Relaxed structures: Au(001) on WO3(010) (monoclinic tungsten trioxide structure)

The metal film is strained to fit the substrate, and the learned potential PET-MAD placed it. DFT then relaxed the substrate's upper half and the film's two nearest planes, with the rest of the film rigid.

The substrate's slab alone (96 O and 32 W atoms), relaxed in r2SCAN+rVV10:
128
Lattice="-10.4016 0 0 -0.4908 -10.6573 0 0 0 35.2053" pbc="T T F"
O -8.377 -10.39 5.506
O -5.122 -7.87 5.5
O -2.93 -5.062 5.506
O -10.078 -2.541 5.5
W -8.098 -10.426 7.167
W -5.316 -7.783 7.171
O -1.437 -6.628 7.172
O -6.818 -6.534 7.168
W -2.652 -5.098 7.167
W -10.271 -2.454 7.171
O -6.393 -1.299 7.172
O -1.372 -1.205 7.168
O -6.759 -9.203 7.331
O -1.313 -3.875 7.331
O -1.656 -9.302 7.449
O -6.612 -3.973 7.449
O -4.166 -9.261 7.634
O -4.087 -6.492 7.599
O -9.122 -3.933 7.634
O -9.043 -1.163 7.599
O -9.434 -9.123 7.674
O -3.988 -3.794 7.674
W -0.505 -8.024 7.947
W -5.461 -2.696 7.947
O -9.386 -6.577 7.955
W -8.034 -5.403 7.977
O -3.939 -1.248 7.955
W -2.587 -0.074 7.977
O -7.841 -10.633 9.489
O -5.745 -7.77 9.48
O -2.395 -5.304 9.489
O -0.299 -2.441 9.48
O -0.814 -7.94 9.642
O -7.598 -5.347 9.649
O -5.77 -2.612 9.642
O -2.152 -0.018 9.649
W -8.059 -10.465 11.204
O -9.368 -9.124 11.185
O -4.125 -9.114 11.218
W -5.416 -7.758 11.188
W -2.613 -5.136 11.204
O -9.081 -3.785 11.218
O -3.922 -3.795 11.185
W -10.371 -2.43 11.188
O -9.55 -6.483 11.272
O -4.259 -6.399 11.279
O -4.104 -1.154 11.272
O -9.214 -1.071 11.279
O -6.713 -9.351 11.624
O -1.267 -4.022 11.624
W -8.206 -5.394 11.748
W -2.76 -0.066 11.748
O -1.587 -9.434 11.836
W -0.435 -8.072 11.793
O -6.894 -6.754 11.801
O -1.736 -6.699 11.801
O -6.543 -4.106 11.836
W -5.391 -2.744 11.793
O -6.691 -1.37 11.801
O -1.448 -1.425 11.801
O -3.487 -10.547 13.435
O -10.335 -7.936 13.429
O -8.443 -5.219 13.435
O -4.888 -2.607 13.429
O -8.688 -10.547 13.567
O -5.134 -7.936 13.574
O -3.242 -5.219 13.567
O -10.089 -2.607 13.574
O -6.788 -9.435 15.168
W -5.636 -8.073 15.21
O -1.694 -6.754 15.2
O -6.937 -6.699 15.201
O -1.342 -4.106 15.168
W -0.19 -2.744 15.21
O -6.649 -1.425 15.2
O -1.491 -1.371 15.201
W -3.005 -5.395 15.254
W -7.961 -0.066 15.254
O -1.512 -9.351 15.377
O -6.468 -4.022 15.377
O -4.349 -6.483 15.731
O -9.46 -6.4 15.726
O -9.305 -1.155 15.731
O -4.014 -1.071 15.726
W -2.858 -10.465 15.798
O -9.326 -9.114 15.785
O -4.167 -9.124 15.818
W -10.617 -7.759 15.814
W -7.814 -5.136 15.798
O -9.123 -3.795 15.818
O -3.88 -3.786 15.785
W -5.171 -2.43 15.814
O -6.017 -7.942 17.361
O -2.397 -5.348 17.354
O -0.57 -2.613 17.361
O -7.353 -0.02 17.354
O -2.638 -10.632 17.512
O -0.548 -7.772 17.522
O -7.593 -5.303 17.512
O -5.504 -2.443 17.522
O -4.184 -6.581 19.048
W -2.834 -5.405 19.026
O -9.139 -1.252 19.048
W -7.789 -0.076 19.026
W -5.707 -8.026 19.056
W -0.261 -2.698 19.056
O -4.236 -9.127 19.326
O -9.191 -3.799 19.326
O -9.371 -9.265 19.367
O -9.288 -6.496 19.398
O -3.925 -3.936 19.367
O -3.841 -1.168 19.398
O -6.86 -9.301 19.555
O -1.414 -3.972 19.555
O -1.562 -9.204 19.678
O -6.517 -3.875 19.678
W -2.899 -10.429 19.835
W -10.518 -7.784 19.832
O -6.637 -6.628 19.831
O -1.617 -6.533 19.836
W -7.854 -5.1 19.835
W -5.072 -2.455 19.832
O -1.191 -1.299 19.831
O -6.572 -1.205 19.836
O -3.186 -10.397 21.495
O -10.317 -7.869 21.502
O -8.141 -5.068 21.495
O -4.871 -2.541 21.502

The strained film alone (52 Au atoms), relaxed in r2SCAN+rVV10:
52
Lattice="-10.4016 0 0 -0.4908 -10.6573 0 0 0 35.2053" pbc="T T F"
Au -5.68 -10.247 23.758
Au -1.642 -9.427 23.758
Au -8.005 -8.607 23.758
Au -3.967 -7.787 23.758
Au -10.33 -6.967 23.758
Au -6.292 -6.148 23.758
Au -2.253 -5.328 23.758
Au -8.616 -4.508 23.758
Au -4.578 -3.688 23.758
Au -0.54 -2.869 23.758
Au -6.903 -2.049 23.758
Au -2.864 -1.229 23.758
Au -9.228 -0.409 23.758
Au -7.697 -10.653 25.753
Au -3.658 -9.834 25.753
Au -10.022 -9.014 25.753
Au -5.983 -8.194 25.753
Au -1.945 -7.374 25.753
Au -8.308 -6.554 25.753
Au -4.27 -5.735 25.753
Au -0.231 -4.915 25.753
Au -6.595 -4.095 25.753
Au -2.556 -3.275 25.753
Au -8.919 -2.456 25.753
Au -4.881 -1.636 25.753
Au -0.843 -0.816 25.753
Au -5.672 -10.237 27.774
Au -1.634 -9.418 27.774
Au -7.997 -8.598 27.774
Au -3.959 -7.778 27.774
Au -10.322 -6.958 27.774
Au -6.284 -6.138 27.774
Au -2.245 -5.319 27.774
Au -8.608 -4.499 27.774
Au -4.57 -3.679 27.774
Au -0.532 -2.859 27.774
Au -6.895 -2.04 27.774
Au -2.857 -1.22 27.774
Au -9.22 -0.4 27.774
Au -7.691 -10.647 29.825
Au -3.653 -9.828 29.825
Au -10.016 -9.008 29.825
Au -5.978 -8.188 29.825
Au -1.94 -7.368 29.825
Au -8.303 -6.548 29.825
Au -4.264 -5.729 29.825
Au -0.226 -4.909 29.825
Au -6.589 -4.089 29.825
Au -2.551 -3.269 29.825
Au -8.914 -2.449 29.825
Au -4.876 -1.63 29.825
Au -0.837 -0.81 29.825
